Relaxed surfaces of LaPt2Zn4 (P42/mnm)

Miller indices refer to the conventional cell with roughly a = 7.7 Å, c = 4.3 Å. A slab's termination, or an adsorbate's site, needn't be the most stable one. Unless it was free, the lattice is the bulk crystal's, which may come from another functional.

A (100) slab with O added as an adsorbate (4 La, 1 O, 8 Pt and 16 Zn atoms), relaxed in RPBE with the first 15 atoms held:
29
Lattice="7.7807 0 0 0 8.6266 0 0 0 23.4207" pbc="T T F"
La 0.212 0 6.936
Zn 4.734 2.156 7.467
Zn 4.734 6.471 7.467
Zn 3.304 0 7.777
Zn 3.117 4.313 7.755
Pt 1.844 2.082 8.26
Pt 1.844 6.545 8.26
Pt 5.738 0 8.748
Pt 5.569 4.313 8.674
Zn 7.128 2.236 9.136
Zn 7.128 6.391 9.136
Zn 1.116 4.313 9.578
Zn 1.186 0 9.862
La 3.89 2.157 10.46
La 3.89 6.47 10.46
Zn 6.687 4.313 11.16
Zn 6.671 0 11.305
Zn 0.637 2.123 11.833
Zn 0.637 6.504 11.833
Pt 2.083 4.313 12.129
Pt 2.144 0 12.257
Pt 5.868 2.192 12.552
Pt 5.868 6.435 12.552
Zn 4.612 0 13.112
Zn 4.518 4.313 13.08
Zn 3.056 2.162 13.419
Zn 3.056 6.465 13.419
La 7.584 4.313 14.642
O 6.75 4.313 16.299

A (100) slab with CO added as an adsorbate (1 C, 4 La, 1 O, 8 Pt and 16 Zn atoms), relaxed in RPBE with the first 15 atoms held:
30
Lattice="7.7807 0 0 0 8.6266 0 0 0 23.4207" pbc="T T F"
La 0.212 0 6.936
Zn 4.734 2.156 7.467
Zn 4.734 6.471 7.467
Zn 3.304 0 7.777
Zn 3.117 4.313 7.755
Pt 1.844 2.082 8.26
Pt 1.844 6.545 8.26
Pt 5.738 0 8.748
Pt 5.569 4.313 8.674
Zn 7.128 2.236 9.136
Zn 7.128 6.391 9.136
Zn 1.116 4.313 9.578
Zn 1.186 0 9.862
La 3.89 2.157 10.46
La 3.89 6.47 10.46
Zn 6.572 4.148 11.114
Zn 6.655 0.152 11.332
Zn 0.701 6.559 11.58
Zn 0.661 2.137 11.901
Pt 2.198 0.023 12.233
Pt 2.089 4.334 12.168
Pt 6.02 6.444 12.503
Zn 4.562 4.355 13.03
Pt 6.06 2.216 13.137
Zn 4.648 8.605 13.055
Zn 3.134 2.177 13.42
Zn 3.046 6.491 13.45
La 7.7 4.688 14.016
C 6.662 1.718 14.874
O 6.906 1.329 15.955

A (100) slab with CO added as an adsorbate (1 C, 4 La, 1 O, 8 Pt and 16 Zn atoms), relaxed in RPBE with the first 15 atoms held:
30
Lattice="7.7807 0 0 0 8.6266 0 0 0 23.4207" pbc="T T F"
La 0.212 0 6.936
Zn 4.734 2.156 7.467
Zn 4.734 6.471 7.467
Zn 3.304 0 7.777
Zn 3.117 4.313 7.755
Pt 1.844 2.082 8.26
Pt 1.844 6.545 8.26
Pt 5.738 0 8.748
Pt 5.569 4.313 8.674
Zn 7.128 2.236 9.136
Zn 7.128 6.391 9.136
Zn 1.116 4.313 9.578
Zn 1.186 0 9.862
La 3.89 2.157 10.46
La 3.89 6.47 10.46
Zn 6.597 4.473 11.14
Zn 6.663 8.472 11.329
Zn 0.697 2.075 11.538
Zn 0.666 6.485 11.939
Pt 2.091 4.283 12.176
Pt 2.188 8.62 12.236
Pt 6.011 2.173 12.496
Zn 4.571 4.266 13.023
Zn 4.654 8.624 13.044
Pt 6.043 6.399 13.094
Zn 3.13 6.451 13.406
Zn 3.078 2.125 13.462
La 7.763 3.8 14.075
C 6.753 6.368 14.852
O 7.227 5.866 15.837

A (100) slab with CO added as an adsorbate (1 C, 4 La, 1 O, 8 Pt and 16 Zn atoms), relaxed in RPBE with the first 15 atoms held:
30
Lattice="7.7807 0 0 0 8.6266 0 0 0 23.4207" pbc="T T F"
La 0.212 0 6.936
Zn 4.734 2.156 7.467
Zn 4.734 6.471 7.467
Zn 3.304 0 7.777
Zn 3.117 4.313 7.755
Pt 1.844 2.082 8.26
Pt 1.844 6.545 8.26
Pt 5.738 0 8.748
Pt 5.569 4.313 8.674
Zn 7.128 2.236 9.136
Zn 7.128 6.391 9.136
Zn 1.116 4.313 9.578
Zn 1.186 0 9.862
La 3.89 2.157 10.46
La 3.89 6.47 10.46
Zn 6.561 4.313 11.061
Zn 6.619 0.003 11.345
Zn 0.574 2.146 11.705
Zn 0.577 6.486 11.702
Pt 2.001 4.314 12.171
Pt 5.847 2.236 12.645
Pt 5.852 6.394 12.641
Pt 1.794 0.003 12.679
Zn 4.505 0 13.019
Zn 4.428 4.318 13.152
Zn 3.032 2.194 13.418
Zn 3.028 6.437 13.417
La 7.517 4.318 13.986
C 0.959 0.006 14.405
O 0.549 0.01 15.5

A (211) slab with O added as an adsorbate (6 La, 1 O, 12 Pt and 24 Zn atoms), relaxed in RPBE with the first 23 atoms held:
43
Lattice="8.8963 0 0 -4.1826 10.8381 0 0 0 22.882" pbc="T T F"
Zn 5.634 0.196 6.691
Pt 4.082 2.268 6.888
Zn 3.002 8.325 6.905
Zn 1.824 3.469 7.092
Pt -0.158 1.869 7.355
Zn 1.189 6.339 7.371
Zn -1.423 7.216 7.55
La -1.934 10.798 7.53
Zn -0.691 4.493 7.569
La 4.674 5.254 7.558
Pt 0.63 8.85 7.785
Zn 6.341 2.34 8.157
Pt 5.181 8.26 8.227
Zn 3.648 10.54 8.405
Pt 2.232 4.954 9.346
Zn 3.607 2.663 9.382
Zn 5.092 0.01 9.486
Pt 6.665 4.397 9.754
Zn -0.177 5.993 9.978
Zn -0.85 8.792 10.002
La 0.266 2.459 10.191
La 2.622 7.878 10.191
Zn 6.095 6.965 10.38
Zn -3.494 9.759 10.417
Pt 2.754 0.503 10.589
Zn 4.333 4.882 10.884
Pt 7.223 0.017 11
Zn 5.774 2.227 11.006
Zn 1.566 5.285 11.996
Pt -0.123 7.438 12.137
Zn 3.116 2.521 12.212
Pt 4.476 6.933 12.515
Zn 1.201 0.433 12.781
La -1.732 4.986 12.866
Zn -2.338 8.545 12.904
Pt 0.755 3.081 13.035
Zn 3.973 9.455 13.063
Zn 7.595 1.593 13.181
La 0.697 10.364 13.175
Pt 5.341 2.781 13.485
Zn 2.084 7.391 13.542
Zn 3.694 4.766 13.687
O 2.247 9.308 14.206

A (211) slab with O added as an adsorbate (6 La, 1 O, 12 Pt and 24 Zn atoms), relaxed in RPBE with the first 23 atoms held:
43
Lattice="8.8963 0 0 -4.1826 10.8381 0 0 0 22.882" pbc="T T F"
Zn 5.634 0.196 6.691
Pt 4.082 2.268 6.888
Zn 3.002 8.325 6.905
Zn 1.824 3.469 7.092
Pt -0.158 1.869 7.355
Zn 1.189 6.339 7.371
Zn -1.423 7.216 7.55
La -1.934 10.798 7.53
Zn -0.691 4.493 7.569
La 4.674 5.254 7.558
Pt 0.63 8.85 7.785
Zn 6.341 2.34 8.157
Pt 5.181 8.26 8.227
Zn 3.648 10.54 8.405
Pt 2.232 4.954 9.346
Zn 3.607 2.663 9.382
Zn 5.092 0.01 9.486
Pt 6.665 4.397 9.754
Zn -0.177 5.993 9.978
Zn -0.85 8.792 10.002
La 0.266 2.459 10.191
La 2.622 7.878 10.191
Zn 6.095 6.965 10.38
Zn -3.465 9.735 10.424
Pt 2.762 0.535 10.605
Pt 7.275 0.008 10.945
Zn 4.342 4.912 10.934
Zn 5.825 2.211 10.985
Zn 1.52 5.12 11.941
Zn 2.991 2.616 12.237
Pt 0 7.476 12.165
Pt 4.543 7.026 12.539
Zn 1.14 0.41 12.723
La -1.722 5.036 12.867
Zn -2.262 8.58 12.889
Pt 0.568 2.974 13.027
Zn 3.858 9.44 13.111
La 0.639 10.5 13.079
Pt 5.269 2.935 13.361
Zn 7.448 1.471 13.484
Zn 2.151 7.22 13.47
Zn 3.751 4.918 13.795
O 2.492 10.513 14.169

A (211) slab (6 La, 12 Pt and 24 Zn atoms), relaxed in RPBE with the first 23 atoms held:
42
Lattice="8.8963 0 0 -4.1826 10.8381 0 0 0 22.882" pbc="T T F"
Zn 5.634 0.196 6.691
Pt 4.082 2.268 6.888
Zn 3.002 8.325 6.905
Zn 1.824 3.469 7.092
Pt -0.158 1.869 7.355
Zn 1.189 6.339 7.371
Zn -1.423 7.216 7.55
La -1.934 10.798 7.53
Zn -0.691 4.493 7.569
La 4.674 5.254 7.558
Pt 0.63 8.85 7.785
Zn 6.341 2.34 8.157
Pt 5.181 8.26 8.227
Zn 3.648 10.54 8.405
Pt 2.232 4.954 9.346
Zn 3.607 2.663 9.382
Zn 5.092 0.01 9.486
Pt 6.665 4.397 9.754
Zn -0.177 5.993 9.978
Zn -0.85 8.792 10.002
La 0.266 2.459 10.191
La 2.622 7.878 10.191
Zn 6.095 6.965 10.38
Zn -3.474 9.755 10.414
Pt 2.761 0.52 10.62
Zn 4.333 4.905 10.899
Zn 5.813 2.249 10.994
Pt 3.011 10.795 11.036
Zn 1.59 5.216 11.981
Zn 3.079 2.561 12.244
Pt 0.048 7.482 12.162
Pt 4.59 6.903 12.599
Zn 1.232 0.42 12.829
La 0.551 10.485 12.827
La -1.731 4.956 12.854
Zn -2.24 8.528 12.868
Pt 0.682 3.046 13.032
Zn 4.045 9.418 13.019
Zn 7.601 1.434 13.286
Pt 5.346 2.652 13.487
Zn 2.224 7.451 13.489
Zn 3.795 4.717 13.703

A (211) slab with CO added as an adsorbate (1 C, 6 La, 1 O, 12 Pt and 24 Zn atoms), relaxed in RPBE with the first 23 atoms held:
44
Lattice="8.8963 0 0 -4.1826 10.8381 0 0 0 22.882" pbc="T T F"
Zn 5.634 0.196 6.691
Pt 4.082 2.268 6.888
Zn 3.002 8.325 6.905
Zn 1.824 3.469 7.092
Pt -0.158 1.869 7.355
Zn 1.189 6.339 7.371
Zn -1.423 7.216 7.55
La -1.934 10.798 7.53
Zn -0.691 4.493 7.569
La 4.674 5.254 7.558
Pt 0.63 8.85 7.785
Zn 6.341 2.34 8.157
Pt 5.181 8.26 8.227
Zn 3.648 10.54 8.405
Pt 2.232 4.954 9.346
Zn 3.607 2.663 9.382
Zn 5.092 0.01 9.486
Pt 6.665 4.397 9.754
Zn -0.177 5.993 9.978
Zn -0.85 8.792 10.002
La 0.266 2.459 10.191
La 2.622 7.878 10.191
Zn 6.095 6.965 10.38
Zn -3.484 9.757 10.406
Pt 2.758 0.514 10.597
Zn 4.335 4.93 10.868
Pt 2.993 10.803 11.034
Zn 5.755 2.324 11.146
Zn 1.583 5.218 11.965
Pt 0.02 7.481 12.161
Zn 3.096 2.481 12.278
Pt 4.576 6.893 12.587
Zn 1.207 0.409 12.802
La -1.73 5.012 12.831
La 0.522 10.411 12.821
Zn -2.273 8.532 12.871
Pt 0.693 3.049 13.01
Zn 4.031 9.406 13.003
Zn 7.582 1.49 13.187
Zn 2.208 7.423 13.481
Zn 3.74 4.696 13.606
Pt 5.264 2.557 13.755
C 5.293 2.376 15.639
O 5.344 2.264 16.797

A (221) slab with O added as an adsorbate (16 La, 1 O, 32 Pt and 64 Zn atoms), relaxed in RPBE with the first 77 atoms held:
113
Lattice="11.6172 0 0 1.1947 19.3827 0 0 0 24.9174" pbc="T T F"
La 0.189 0.113 6.912
Pt 1.935 7.222 7.22
Pt 8.328 17.019 7.158
Zn 4.5 6.886 7.471
Zn 3.04 9.582 7.456
Zn 10.915 16.645 7.47
Zn 9.451 19.361 7.5
Zn 2.439 4.736 7.625
Zn 11.781 9.039 7.6
Zn 4.385 11.996 7.613
Zn 8.832 14.522 7.564
Zn 2.076 16.329 7.578
Zn 6.489 18.773 7.604
Zn 9.574 2.433 7.679
Zn 7.235 6.73 7.688
Pt 0.572 2.906 7.832
Pt 6.854 12.859 7.824
La 5.517 15.451 7.755
Pt 3.918 18.229 7.807
La 10.741 5.754 7.856
Pt 9.314 8.305 7.89
Zn 1.586 11.766 7.946
Zn 5.518 4.516 8.028
Zn 11.915 14.166 7.953
Zn 6.797 2.153 8.052
Pt 2.831 13.981 8.461
Pt 8.046 4.361 8.586
La 9.526 11.347 8.753
La 3.253 1.743 8.911
Pt 4.921 8.861 9.182
Pt 11.38 18.64 9.24
Zn 6.164 11.13 9.628
Zn 7.495 8.701 9.69
Zn 11.437 1.516 9.887
Pt 0.684 10.318 9.909
Pt 10.191 14.286 9.871
Zn 2.34 18.392 9.863
Pt 5.946 0.617 9.966
Pt 3.805 4.597 9.998
La 8.615 17.146 9.969
Zn 5.697 6.541 10.133
La 2.28 7.427 10.058
Zn 3.357 10.779 10.057
Zn 7.574 13.786 10.098
Zn 12.053 16.244 10.089
Zn 5.233 18.103 10.103
Zn 8.604 1.147 10.162
Zn 1.171 4.091 10.156
Zn 10.524 8.353 10.161
Zn 4.602 13.378 10.305
Zn 3.256 15.815 10.307
Zn 9.811 3.722 10.427
Zn 8.557 6.167 10.418
Pt 5.875 15.666 10.79
Pt 11.169 5.957 11.003
La 1.177 13.111 11.141
La 6.424 3.47 11.276
Pt 8.048 10.624 11.414
Pt 1.726 0.914 11.628
Zn 10.66 10.414 11.999
Zn 9.407 12.859 11.99
Zn 4.345 0.765 12.11
Zn 2.999 3.203 12.112
Zn 7.165 0.336 12.329
Zn 11.643 2.794 12.319
Zn 8.693 8.227 12.256
Zn 1.904 10.04 12.284
Zn 6.43 12.489 12.262
Zn 10.614 15.434 12.255
Zn 3.562 17.86 12.315
Zn 4.244 5.801 12.36
La 5.321 9.153 12.359
Pt 3.795 11.984 12.419
La 11.798 18.818 12.449
Pt 9.027 2.295 12.546
Pt 6.916 6.262 12.509
Pt 1.655 15.963 12.452
Zn 7.8 15.073 12.547
Zn 6.47 17.581 12.57
Zn 11.734 7.888 12.705
Zn 1.442 5.461 12.768
Pt 2.688 7.723 13.228
Pt 9.026 17.321 13.195
La 9.709 5.247 13.674
La 4.41 14.87 13.716
Pt 11.241 12.204 13.806
Pt 4.794 2.668 13.929
Zn 2.128 12.05 14.407
Zn 12.445 14.433 14.36
Zn 7.322 2.448 14.475
Zn 6.05 4.848 14.506
Pt 9.929 8.21 14.521
Pt 7.36 13.382 14.487
Pt 4.824 18.169 14.517
Pt 0.705 3.782 14.592
La 8.561 10.772 14.592
La 2.095 1.225 14.684
Zn 12.017 9.807 14.715
Zn 5.282 11.754 14.693
Zn 2.308 17.345 14.728
Zn 3.197 4.633 14.782
Zn 7.457 7.489 14.846
Zn 10.366 2.096 14.87
Zn 9.794 14.148 14.857
Zn 10.984 16.607 14.902
Zn 9.48 19.357 14.928
Zn 5.609 0.379 14.951
Zn 4.543 6.98 14.983
Zn 3.117 9.669 14.972
Pt 5.677 9.297 15.205
Pt 12.033 18.977 15.256
O 5.486 15.445 15.547
La 7.314 16.421 15.67

A (221) slab with O added as an adsorbate (16 La, 1 O, 32 Pt and 64 Zn atoms), relaxed in RPBE with the first 77 atoms held:
113
Lattice="11.6172 0 0 1.1947 19.3827 0 0 0 24.9174" pbc="T T F"
La 0.189 0.113 6.912
Pt 1.935 7.222 7.22
Pt 8.328 17.019 7.158
Zn 4.5 6.886 7.471
Zn 3.04 9.582 7.456
Zn 10.915 16.645 7.47
Zn 9.451 19.361 7.5
Zn 2.439 4.736 7.625
Zn 11.781 9.039 7.6
Zn 4.385 11.996 7.613
Zn 8.832 14.522 7.564
Zn 2.076 16.329 7.578
Zn 6.489 18.773 7.604
Zn 9.574 2.433 7.679
Zn 7.235 6.73 7.688
Pt 0.572 2.906 7.832
Pt 6.854 12.859 7.824
La 5.517 15.451 7.755
Pt 3.918 18.229 7.807
La 10.741 5.754 7.856
Pt 9.314 8.305 7.89
Zn 1.586 11.766 7.946
Zn 5.518 4.516 8.028
Zn 11.915 14.166 7.953
Zn 6.797 2.153 8.052
Pt 2.831 13.981 8.461
Pt 8.046 4.361 8.586
La 9.526 11.347 8.753
La 3.253 1.743 8.911
Pt 4.921 8.861 9.182
Pt 11.38 18.64 9.24
Zn 6.164 11.13 9.628
Zn 7.495 8.701 9.69
Zn 11.437 1.516 9.887
Pt 0.684 10.318 9.909
Pt 10.191 14.286 9.871
Zn 2.34 18.392 9.863
Pt 5.946 0.617 9.966
Pt 3.805 4.597 9.998
La 8.615 17.146 9.969
Zn 5.697 6.541 10.133
La 2.28 7.427 10.058
Zn 3.357 10.779 10.057
Zn 7.574 13.786 10.098
Zn 12.053 16.244 10.089
Zn 5.233 18.103 10.103
Zn 8.604 1.147 10.162
Zn 1.171 4.091 10.156
Zn 10.524 8.353 10.161
Zn 4.602 13.378 10.305
Zn 3.256 15.815 10.307
Zn 9.811 3.722 10.427
Zn 8.557 6.167 10.418
Pt 5.875 15.666 10.79
Pt 11.169 5.957 11.003
La 1.177 13.111 11.141
La 6.424 3.47 11.276
Pt 8.048 10.624 11.414
Pt 1.726 0.914 11.628
Zn 10.66 10.414 11.999
Zn 9.407 12.859 11.99
Zn 4.345 0.765 12.11
Zn 2.999 3.203 12.112
Zn 7.165 0.336 12.329
Zn 11.643 2.794 12.319
Zn 8.693 8.227 12.256
Zn 1.904 10.04 12.284
Zn 6.43 12.489 12.262
Zn 10.614 15.434 12.255
Zn 3.562 17.86 12.315
Zn 4.244 5.801 12.36
La 5.321 9.153 12.359
Pt 3.795 11.984 12.419
La 11.798 18.818 12.449
Pt 9.027 2.295 12.546
Pt 6.916 6.262 12.509
Pt 1.655 15.963 12.452
Zn 7.769 15.093 12.588
Zn 6.472 17.577 12.599
Zn 11.718 7.895 12.722
Zn 1.434 5.447 12.787
Pt 9.072 17.325 13.111
Pt 2.673 7.716 13.219
La 4.397 14.848 13.523
La 9.704 5.258 13.67
Pt 11.162 12.247 13.832
Pt 4.756 2.571 13.996
Zn 7.287 2.519 14.395
Zn 2.079 12.06 14.381
Zn 12.44 14.428 14.379
Zn 5.943 4.831 14.458
Pt 9.898 8.287 14.522
Pt 0.709 3.738 14.598
La 8.462 10.85 14.565
Pt 7.048 13.603 14.572
Pt 4.789 17.735 14.585
La 2.052 1.115 14.657
Zn 11.961 9.877 14.738
Zn 9.616 14.206 14.712
Zn 3.194 4.561 14.804
Zn 7.435 7.545 14.824
Zn 5.15 11.832 14.791
Zn 2.274 17.124 14.839
Zn 10.375 2.052 14.872
Zn 3.078 9.683 14.949
Zn 11.003 16.602 14.868
Zn 9.591 19.252 14.947
Zn 4.525 7 14.972
Zn 5.292 0.366 15.16
Pt 5.645 9.346 15.196
Pt 12.144 18.944 15.253
La 7.443 16.763 15.716
O 8.005 18.786 16.131

A (221) slab with CO added as an adsorbate (1 C, 16 La, 1 O, 32 Pt and 64 Zn atoms), relaxed in RPBE with the first 77 atoms held:
114
Lattice="11.6172 0 0 1.1947 19.3827 0 0 0 24.9174" pbc="T T F"
La 0.189 0.113 6.912
Pt 1.935 7.222 7.22
Pt 8.328 17.019 7.158
Zn 4.5 6.886 7.471
Zn 3.04 9.582 7.456
Zn 10.915 16.645 7.47
Zn 9.451 19.361 7.5
Zn 2.439 4.736 7.625
Zn 11.781 9.039 7.6
Zn 4.385 11.996 7.613
Zn 8.832 14.522 7.564
Zn 2.076 16.329 7.578
Zn 6.489 18.773 7.604
Zn 9.574 2.433 7.679
Zn 7.235 6.73 7.688
Pt 0.572 2.906 7.832
Pt 6.854 12.859 7.824
La 5.517 15.451 7.755
Pt 3.918 18.229 7.807
La 10.741 5.754 7.856
Pt 9.314 8.305 7.89
Zn 1.586 11.766 7.946
Zn 5.518 4.516 8.028
Zn 11.915 14.166 7.953
Zn 6.797 2.153 8.052
Pt 2.831 13.981 8.461
Pt 8.046 4.361 8.586
La 9.526 11.347 8.753
La 3.253 1.743 8.911
Pt 4.921 8.861 9.182
Pt 11.38 18.64 9.24
Zn 6.164 11.13 9.628
Zn 7.495 8.701 9.69
Zn 11.437 1.516 9.887
Pt 0.684 10.318 9.909
Pt 10.191 14.286 9.871
Zn 2.34 18.392 9.863
Pt 5.946 0.617 9.966
Pt 3.805 4.597 9.998
La 8.615 17.146 9.969
Zn 5.697 6.541 10.133
La 2.28 7.427 10.058
Zn 3.357 10.779 10.057
Zn 7.574 13.786 10.098
Zn 12.053 16.244 10.089
Zn 5.233 18.103 10.103
Zn 8.604 1.147 10.162
Zn 1.171 4.091 10.156
Zn 10.524 8.353 10.161
Zn 4.602 13.378 10.305
Zn 3.256 15.815 10.307
Zn 9.811 3.722 10.427
Zn 8.557 6.167 10.418
Pt 5.875 15.666 10.79
Pt 11.169 5.957 11.003
La 1.177 13.111 11.141
La 6.424 3.47 11.276
Pt 8.048 10.624 11.414
Pt 1.726 0.914 11.628
Zn 10.66 10.414 11.999
Zn 9.407 12.859 11.99
Zn 4.345 0.765 12.11
Zn 2.999 3.203 12.112
Zn 7.165 0.336 12.329
Zn 11.643 2.794 12.319
Zn 8.693 8.227 12.256
Zn 1.904 10.04 12.284
Zn 6.43 12.489 12.262
Zn 10.614 15.434 12.255
Zn 3.562 17.86 12.315
Zn 4.244 5.801 12.36
La 5.321 9.153 12.359
Pt 3.795 11.984 12.419
La 11.798 18.818 12.449
Pt 9.027 2.295 12.546
Pt 6.916 6.262 12.509
Pt 1.655 15.963 12.452
Zn 7.784 15.066 12.532
Zn 6.46 17.567 12.558
Zn 11.712 7.887 12.724
Zn 1.362 5.428 12.826
Pt 2.668 7.692 13.219
Pt 9.04 17.326 13.179
La 4.357 14.834 13.504
La 9.644 5.249 13.64
Pt 11.179 12.226 13.827
Pt 4.782 2.579 13.945
Zn 2.09 12.054 14.393
Zn 12.439 14.428 14.373
Zn 7.309 2.404 14.477
Zn 6.018 4.806 14.474
Pt 9.896 8.285 14.528
La 2.125 1.035 14.632
La 8.483 10.819 14.565
Pt 7.036 13.67 14.586
Pt 4.876 17.731 14.606
Zn 3.253 4.603 14.687
Zn 11.976 9.856 14.737
Zn 9.65 14.141 14.737
Zn 5.544 0.232 14.848
Zn 10.382 2.005 14.773
Pt 0.703 3.789 14.762
Zn 7.432 7.541 14.83
Zn 5.165 11.843 14.793
Zn 2.307 17.153 14.822
Zn 3.081 9.669 14.944
Zn 10.963 16.589 14.923
Zn 4.563 6.993 14.954
Zn 9.508 19.312 14.961
Pt 5.652 9.355 15.192
Pt 12.102 18.927 15.257
La 7.431 16.458 15.506
C 0.673 4.129 16.623
O 0.609 4.339 17.767

A (221) slab with CO added as an adsorbate (1 C, 16 La, 1 O, 32 Pt and 64 Zn atoms), relaxed in RPBE with the first 77 atoms held:
114
Lattice="11.6172 0 0 1.1947 19.3827 0 0 0 24.9174" pbc="T T F"
La 0.189 0.113 6.912
Pt 1.935 7.222 7.22
Pt 8.328 17.019 7.158
Zn 4.5 6.886 7.471
Zn 3.04 9.582 7.456
Zn 10.915 16.645 7.47
Zn 9.451 19.361 7.5
Zn 2.439 4.736 7.625
Zn 11.781 9.039 7.6
Zn 4.385 11.996 7.613
Zn 8.832 14.522 7.564
Zn 2.076 16.329 7.578
Zn 6.489 18.773 7.604
Zn 9.574 2.433 7.679
Zn 7.235 6.73 7.688
Pt 0.572 2.906 7.832
Pt 6.854 12.859 7.824
La 5.517 15.451 7.755
Pt 3.918 18.229 7.807
La 10.741 5.754 7.856
Pt 9.314 8.305 7.89
Zn 1.586 11.766 7.946
Zn 5.518 4.516 8.028
Zn 11.915 14.166 7.953
Zn 6.797 2.153 8.052
Pt 2.831 13.981 8.461
Pt 8.046 4.361 8.586
La 9.526 11.347 8.753
La 3.253 1.743 8.911
Pt 4.921 8.861 9.182
Pt 11.38 18.64 9.24
Zn 6.164 11.13 9.628
Zn 7.495 8.701 9.69
Zn 11.437 1.516 9.887
Pt 0.684 10.318 9.909
Pt 10.191 14.286 9.871
Zn 2.34 18.392 9.863
Pt 5.946 0.617 9.966
Pt 3.805 4.597 9.998
La 8.615 17.146 9.969
Zn 5.697 6.541 10.133
La 2.28 7.427 10.058
Zn 3.357 10.779 10.057
Zn 7.574 13.786 10.098
Zn 12.053 16.244 10.089
Zn 5.233 18.103 10.103
Zn 8.604 1.147 10.162
Zn 1.171 4.091 10.156
Zn 10.524 8.353 10.161
Zn 4.602 13.378 10.305
Zn 3.256 15.815 10.307
Zn 9.811 3.722 10.427
Zn 8.557 6.167 10.418
Pt 5.875 15.666 10.79
Pt 11.169 5.957 11.003
La 1.177 13.111 11.141
La 6.424 3.47 11.276
Pt 8.048 10.624 11.414
Pt 1.726 0.914 11.628
Zn 10.66 10.414 11.999
Zn 9.407 12.859 11.99
Zn 4.345 0.765 12.11
Zn 2.999 3.203 12.112
Zn 7.165 0.336 12.329
Zn 11.643 2.794 12.319
Zn 8.693 8.227 12.256
Zn 1.904 10.04 12.284
Zn 6.43 12.489 12.262
Zn 10.614 15.434 12.255
Zn 3.562 17.86 12.315
Zn 4.244 5.801 12.36
La 5.321 9.153 12.359
Pt 3.795 11.984 12.419
La 11.798 18.818 12.449
Pt 9.027 2.295 12.546
Pt 6.916 6.262 12.509
Pt 1.655 15.963 12.452
Zn 7.78 15.064 12.534
Zn 11.723 7.884 12.719
Zn 6.376 17.484 12.683
Zn 1.433 5.453 12.791
Pt 2.68 7.719 13.229
Pt 9.025 17.33 13.156
La 4.375 14.817 13.497
La 9.689 5.244 13.665
Pt 11.226 12.194 13.807
Pt 4.77 2.605 13.948
Zn 2.124 12.049 14.417
Zn 12.467 14.409 14.367
Zn 7.304 2.431 14.466
Zn 6.009 4.823 14.483
Pt 9.91 8.279 14.521
La 2.053 1.164 14.647
Pt 0.723 3.737 14.599
La 8.499 10.818 14.569
Pt 7.113 13.635 14.589
Zn 5.579 0.229 14.693
Zn 12.008 9.828 14.736
Zn 2.221 17.208 14.713
Zn 3.205 4.595 14.784
Zn 7.446 7.533 14.829
Zn 5.194 11.844 14.789
Zn 9.735 14.09 14.757
Pt 4.817 17.715 14.779
Zn 10.36 2.076 14.863
Zn 10.995 16.581 14.893
Zn 9.483 19.336 14.943
Zn 4.553 6.998 14.97
Zn 3.106 9.673 14.966
Pt 5.674 9.352 15.195
Pt 12.05 18.958 15.256
La 7.656 16.365 15.571
C 5.149 17.555 16.631
O 5.705 17.172 17.615

A (100) slab (8 La, 16 Pt and 32 Zn atoms), relaxed in r2SCAN:
56
Lattice="7.6286 0 0 0 8.4546 0 0 0 30.8971" pbc="T T F"
La 0.277 0 8.105
Zn 4.658 2.129 8.746
Zn 4.658 6.326 8.746
Zn 3.282 0 9.024
Zn 3.128 4.227 9.01
Pt 1.873 2.051 9.486
Pt 1.873 6.404 9.486
Pt 5.679 0 9.844
Pt 5.566 4.227 9.922
Zn 7.037 2.163 10.354
Zn 7.037 6.291 10.354
Zn 1.076 4.227 10.714
Zn 1.215 0 11.001
La 3.891 2.167 11.709
La 3.891 6.288 11.709
Zn 6.522 0 12.308
Zn 6.622 4.227 12.315
Zn 0.717 2.1 12.759
Zn 0.717 6.354 12.759
Pt 2.12 4.227 13.219
Pt 2.166 0 13.355
Pt 5.974 2.124 13.774
Pt 5.974 6.33 13.774
Zn 4.546 0 14.298
Zn 4.512 4.227 14.347
Zn 2.673 2.147 14.745
Zn 2.673 6.307 14.745
La 0.003 4.227 15.447
La 7.625 0 15.45
Zn 4.955 2.08 16.152
Zn 4.955 6.375 16.152
Zn 3.116 0 16.55
Zn 3.082 4.227 16.599
Pt 1.655 2.103 17.124
Pt 1.655 6.352 17.124
Pt 5.463 4.227 17.542
Pt 5.508 0 17.678
Zn 6.911 2.127 18.139
Zn 6.911 6.328 18.139
Zn 1.006 0 18.582
Zn 1.107 4.227 18.589
La 3.738 2.061 19.188
La 3.738 6.394 19.188
Zn 6.413 4.227 19.896
Zn 6.553 0 20.183
Zn 0.591 2.064 20.543
Zn 0.591 6.391 20.543
Pt 2.063 0 20.975
Pt 1.95 4.227 21.053
Pt 5.756 2.177 21.411
Pt 5.756 6.278 21.411
Zn 4.5 0 21.888
Zn 4.347 4.227 21.873
Zn 2.97 2.099 22.151
Zn 2.97 6.356 22.151
La 7.352 4.227 22.792

A (100) slab (4 La, 8 Pt and 16 Zn atoms), relaxed in r2SCAN with the first 12 atoms held:
28
Lattice="4.2273 0 0 0 7.6286 0 0 0 30.1952" pbc="T T F"
Zn 0 3.112 12.065
Pt 2.114 1.684 12.617
Pt 0 5.499 13.062
Zn 2.114 6.927 13.614
Zn 0 1.133 14.045
La 2.114 3.814 14.747
Zn 0 6.496 15.449
Zn 2.114 0.702 15.88
Pt 0 2.13 16.431
Pt 2.114 5.944 16.877
Zn 0 4.516 17.428
Zn 2.114 2.681 17.859
Zn 0 6.752 8.089
Zn 2.114 0.573 8.384
Pt 0 1.818 8.918
Pt 2.114 5.759 9.232
Zn 0 4.343 9.495
Zn 2.114 2.731 10.109
La 0 7.545 10.994
Zn 2.114 4.854 11.644
La 0 7.621 18.481
Zn 2.114 4.983 19.253
Zn 0 3.113 19.699
Pt 2.114 1.649 20.298
Pt 0 5.48 20.865
Zn 2.114 6.893 21.241
Zn 0 0.721 21.5
La 2.114 3.807 22.104
